Relaxed point defects in BaInAlTe4 (P4/nbm)

Each is one defect in a periodic cell, named by the atoms that it adds and removes. Nearby atoms may have rearranged, and its site needn't be the most stable one. Unless it was free, the lattice is the bulk crystal's, which may come from another functional.

Be in place of one Al atom (Al7Ba8BeIn8Te32, charge +1), relaxed in r2SCAN+rVV10:
56
Lattice="0 0 -14.0191 8.606 8.606 -7.0095 8.606 -8.606 -7.0095" pbc="T T T"
In 15.047 2.158 -24.561
Te 12.268 -0.699 -22.74
Te 16.523 0.678 -22.705
Al 10.754 -2.149 -21.125
Al 15.052 2.159 -21.057
Ba 10.791 2.158 -21.045
Al 10.735 6.453 -21.01
Te 12.243 -3.64 -19.523
Te 7.935 -4.979 -19.405
Te 9.302 -0.694 -19.435
Te 13.586 0.672 -19.408
Te 7.937 3.645 -19.377
Te 12.219 4.98 -19.365
Te 9.263 7.931 -19.358
In 10.775 -2.168 -17.586
In 6.426 2.172 -17.617
Te 4.972 -4.965 -15.689
Te 9.235 -3.585 -15.742
Te 3.604 -0.68 -15.655
Te 12.196 -0.635 -15.738
Te 9.286 5 -15.657
Te 7.637 0.978 -15.371
Te 5.253 3.359 -15.339
Al 10.74 -2.136 -14.111
Ba 10.702 -6.447 -14.042
Ba 6.372 -2.141 -13.994
Ba 15.053 -2.101 -14.038
Ba 2.133 2.087 -13.999
Ba 10.755 2.232 -14.001
Ba 6.521 6.466 -13.99
Be 6.445 2.152 -13.529
Te 9.257 -0.645 -12.499
Te 7.913 -4.956 -12.404
Te 12.196 -3.593 -12.432
Te 13.565 0.693 -12.408
Te 4.985 0.702 -12.27
Te 7.912 3.606 -12.265
In 10.73 -2.115 -10.573
In 6.448 -6.441 -10.543
In 2.167 -2.123 -10.493
In 10.729 6.436 -10.493
In 6.446 2.157 -10.42
Te 7.925 -7.919 -8.688
Te 4.969 -4.97 -8.679
Te 9.303 -3.654 -8.73
Te 3.634 -0.654 -8.622
Te 7.937 0.67 -8.595
Te 4.952 3.651 -8.598
Te 9.258 4.969 -8.625
Al 6.45 -6.444 -7.038
Ba 6.449 -2.183 -7.025
Al 2.153 -2.133 -6.99
Al 6.443 2.162 -6.99
Te 4.95 0.672 -5.365
Te 3.629 -3.614 -5.345
Te 0.675 -0.661 -5.338

Be in place of one Al atom (Al7Ba8BeIn8Te32, atomic moments summing to 0.6 μB), relaxed in r2SCAN+rVV10:
56
Lattice="0 0 -14.0191 8.606 8.606 -7.0095 8.606 -8.606 -7.0095" pbc="T T T"
In 15.049 2.16 -24.544
Te 12.242 -0.685 -22.679
Te 16.529 0.68 -22.686
Al 10.753 -2.15 -21.042
Ba 10.758 2.159 -21.032
Al 10.742 6.457 -21.028
Te 7.93 -4.977 -19.39
Te 12.229 -3.624 -19.399
Te 9.276 -0.671 -19.39
Te 13.582 0.676 -19.394
Te 7.925 3.643 -19.372
Te 12.224 4.983 -19.384
Te 9.271 7.936 -19.378
In 10.75 -2.144 -17.535
In 6.442 2.163 -17.533
Te 4.972 -4.967 -15.669
Te 9.251 -3.597 -15.68
Te 3.609 -0.677 -15.669
Te 12.198 -0.643 -15.676
Te 13.573 3.635 -15.668
Te 9.281 4.997 -15.673
Te 7.777 0.826 -15.493
Te 5.109 3.497 -15.488
Al 6.449 -6.448 -14.03
Ba 10.739 -6.448 -14.022
Ba 6.415 -2.117 -14.007
Al 10.74 -2.137 -14.036
Ba 15.055 -2.134 -14.02
Ba 2.165 2.129 -14.008
Ba 10.723 2.189 -14.008
Ba 6.477 6.438 -14.006
Be 6.445 2.163 -13.804
Te 7.916 -4.964 -12.381
Te 12.22 -3.615 -12.389
Te 9.271 -0.665 -12.385
Te 5.015 0.729 -12.394
Te 13.57 0.689 -12.387
Te 7.879 3.592 -12.391
In 6.444 -6.445 -10.523
In 2.16 -2.129 -10.511
In 10.75 -2.144 -10.522
In 6.445 2.162 -10.502
In 10.735 6.446 -10.511
Te 7.928 -7.922 -8.665
Te 9.289 -3.636 -8.664
Te 3.631 -0.658 -8.646
Te 7.921 0.683 -8.633
Te 4.969 3.638 -8.627
Te 9.263 4.975 -8.65
Al 6.45 -6.447 -7.021
Ba 6.447 -2.153 -7.011
Al 2.147 -2.138 -7.01
Al 6.447 2.161 -6.989
Te 3.622 -3.619 -5.365
Te 0.669 -0.666 -5.359
Te 4.965 0.681 -5.357

Be in place of one Al atom (Al21Ba22BeIn22Te88, charge -1), relaxed in r2SCAN+rVV10:
154
Lattice="-8.606 8.606 14.0191 0 -17.2121 7.0095 17.2121 8.606 0" pbc="T T T"
Te 5.026 0.722 1.545
Te 7.882 3.581 1.548
Te 0.67 -0.683 1.637
Te 12.242 4.981 1.638
In 6.453 2.152 3.418
In 10.764 -2.158 3.504
In 2.159 -2.145 3.491
In 15.055 2.142 3.504
In 10.751 6.442 3.493
Te 7.922 0.682 5.328
Te 4.986 3.618 5.332
Te 0.676 -12.233 5.373
Te 3.626 -9.276 5.373
Te -0.676 -7.929 5.369
Te 7.929 -7.94 5.366
Te 4.98 -4.983 5.361
Te 13.59 -4.984 5.365
Te 0.68 -3.622 5.357
Te 9.288 -3.641 5.362
Te 3.63 -0.669 5.353
Te 12.24 -0.686 5.369
Te -0.674 0.677 5.364
Te 13.583 3.625 5.365
Te 0.664 4.992 5.375
Te 9.276 4.972 5.355
Te 12.229 7.921 5.359
Ba 2.22 -15.054 7.01
Al 2.153 -10.756 7.02
Ba 6.451 -10.828 7.006
Al 10.759 -10.76 7.001
Al -2.153 -6.454 7.014
Al 6.453 -6.463 7.008
Ba 10.76 -6.461 7.013
Al 15.074 -6.455 7.009
Ba 2.151 -6.449 7.015
Ba -2.151 -2.153 7.008
Al 10.76 -2.163 7.009
Ba 15.065 -2.154 7.02
Al 2.158 -2.144 6.998
Ba 6.46 -2.147 6.983
Al 6.456 2.15 6.975
Ba 10.75 2.145 6.996
Al -2.15 2.153 7.01
Ba 2.159 2.163 6.995
Ba 6.441 6.445 6.993
Al 10.749 6.445 7.001
Al 2.14 6.468 7.023
Ba 10.754 10.746 7.004
Te 9.284 -9.283 8.65
Te 3.635 -3.619 8.647
Te 0.682 -0.669 8.646
Te 9.281 -0.684 8.65
Te 4.984 0.676 8.638
Te 7.928 3.625 8.639
Te -0.662 -13.59 8.658
Te 3.618 -12.22 8.677
Te 0.67 -9.269 8.661
Te 4.98 -7.941 8.651
Te 13.594 -7.929 8.654
Te -0.68 -4.978 8.663
Te 7.924 -4.979 8.651
Te 12.235 -3.634 8.661
Te -3.626 0.674 8.653
Te 13.58 0.68 8.66
Te -0.674 3.624 8.657
Te -4.989 4.965 8.652
Te 3.619 4.985 8.661
Te 12.229 4.974 8.65
Te 0.668 7.938 8.675
Te 9.274 7.92 8.653
Te 4.976 9.278 8.654
In -2.148 -15.054 10.514
In 2.144 -10.746 10.523
In -2.157 -6.454 10.526
In 6.446 -6.457 10.508
In 2.152 -2.149 10.506
In 10.758 -2.15 10.513
In -2.155 2.153 10.517
In 6.457 2.15 10.499
In 2.146 6.462 10.53
In 10.757 6.45 10.514
In 6.447 10.757 10.516
In 10.75 15.053 10.512
Te 3.614 -9.265 12.386
Te -0.682 -7.924 12.385
Te 7.923 -7.935 12.368
Te -3.627 -4.977 12.386
Te 4.969 -4.985 12.372
Te 13.587 -4.973 12.376
Te 0.679 -3.621 12.37
Te 9.282 -3.636 12.366
Te -4.978 -0.684 12.377
Te 3.627 -0.67 12.366
Te 12.229 -0.68 12.378
Te -0.678 0.675 12.376
Te 7.935 0.68 12.366
Te -3.625 3.636 12.375
Te 4.986 3.627 12.364
Te 0.673 4.979 12.382
Te 9.284 4.972 12.374
Te -4.986 7.921 12.354
Te 3.629 7.931 12.384
Te 7.927 9.281 12.373
Te 4.969 12.229 12.374
Te 9.276 13.573 12.369
Te -0.723 9.328 12.471
Ba -2.157 -10.75 14.043
Al 6.449 -6.459 14.017
Ba 2.139 -6.447 14.042
Al -6.453 -2.16 14.026
Ba -2.148 -2.157 14.035
Ba 6.455 -2.155 13.999
Al 10.751 -2.16 14.018
Al 2.154 -2.145 14.015
Ba -6.456 2.147 14.019
Ba 10.763 2.147 14.034
Al -2.15 2.16 14.019
Ba 2.155 2.158 14.015
Al 6.459 2.153 14.013
Al -6.453 6.453 14.009
Ba -2.149 6.52 14.014
Al 2.151 6.455 14.027
Ba 6.456 6.454 14.019
Be -2.151 10.76 14.019
Ba 2.082 10.753 14.019
Al 6.445 10.755 14.02
Ba 6.456 15.059 14.01
Al -2.153 -6.45 14.05
Te -3.62 -7.916 15.695
Te -0.692 -4.981 15.699
Te 7.924 -4.982 15.662
Te -4.977 -3.63 15.673
Te 3.636 -3.618 15.659
Te 0.68 -0.665 15.66
Te 9.269 -0.686 15.659
Te -3.623 0.679 15.664
Te 4.986 0.673 15.656
Te -0.677 3.638 15.664
Te 7.932 3.625 15.665
Te -4.983 4.971 15.657
Te 3.638 4.971 15.667
Te 0.681 7.921 15.68
Te 9.285 7.927 15.67
Te 4.969 9.279 15.665
Te 7.924 12.229 15.666
In -6.447 -2.156 17.538
In 2.157 -2.143 17.521
In 6.459 2.144 17.524
In -2.14 2.15 17.523
In -2.154 -6.453 17.612
Te 0.686 -3.621 19.365
Te 3.636 -0.669 19.379
Te 7.942 0.677 19.382
Te -3.585 -5.023 19.48

One Al vacancy (Al11Ba12In12Te48, net moment 1 μB), relaxed in r2SCAN+rVV10:
83
Lattice="8.6061 8.6061 0 -8.6061 8.6061 0 0 0 21.0286" pbc="T T T"
Ba -2.152 6.326 0
Al -6.408 6.461 -0.002
Al 2.105 6.461 0.002
Ba 6.455 6.469 0
Al 6.455 10.713 0
Ba 2.091 10.813 0.233
Te -3.117 9.569 1.016
Te -0.622 3.555 1.617
Te 3.624 4.946 1.578
Te -7.8 8.04 1.612
Te -4.919 5.026 1.683
Te 0.646 7.864 1.71
Te 4.986 9.259 1.672
Te -0.378 12.681 1.901
In -1.909 10.903 3.291
In -2.106 2.125 3.506
In 2.184 6.372 3.503
In -6.457 6.489 3.51
Te -3.607 12.137 5.214
Te -0.675 9.266 5.251
Te 0.693 4.924 5.372
Te -4.943 7.923 5.381
Te 3.642 7.885 5.352
Te 7.954 9.245 5.371
Te 5.006 12.202 5.361
Te 0.713 13.587 5.37
Al -2.151 10.712 6.916
Ba -2.126 6.428 6.991
Al 2.168 6.414 6.999
Al -6.418 6.45 7.03
Ba -6.43 10.728 7.006
Ba 2.159 10.72 6.98
Al 6.473 10.722 7.011
Ba -2.153 15.005 6.964
Te 3.647 4.94 8.642
Te 0.69 7.9 8.63
Te 4.99 9.241 8.639
Te -3.598 9.263 8.624
Te -0.692 12.183 8.599
Te -0.666 3.591 8.66
Te 3.644 13.558 8.666
Te 0.68 16.508 8.662
In 2.156 6.417 10.503
In -2.152 10.739 10.514
In 6.455 10.718 10.514
In 2.147 15.023 10.526
Te 0.659 4.952 12.362
Te -4.993 7.9 12.399
Te 3.623 7.902 12.366
Te 7.919 9.241 12.389
Te -0.705 9.263 12.405
Te -3.611 12.183 12.43
Te 4.969 12.197 12.369
Te 0.656 13.546 12.386
Ba -2.177 6.428 14.038
Al 2.115 6.45 13.998
Ba -6.462 10.72 14.049
Ba 2.127 10.728 14.023
Al 6.436 10.722 14.018
Al 2.135 15.02 14.029
Al -2.152 10.712 14.113
Ba -2.15 15.005 14.065
Te 0.64 7.923 15.648
Te -0.703 3.596 15.667
Te 3.59 4.981 15.659
Te 4.955 9.245 15.657
Te 3.61 13.53 15.657
Te 0.661 16.491 15.677
Te -3.628 9.266 15.778
Te -0.696 12.137 15.815
In 2.153 6.489 17.518
In 6.409 10.731 17.523
In 2.119 14.978 17.525
In -2.394 10.903 17.738
Te -3.925 12.681 19.128
Te 0.616 5.026 19.345
Te -4.949 7.864 19.319
Te 3.497 8.04 19.417
Te 7.923 9.259 19.357
Te 4.925 12.161 19.412
Te 0.68 13.552 19.45
Te -1.186 9.569 20.013
Ba -6.394 10.813 20.796
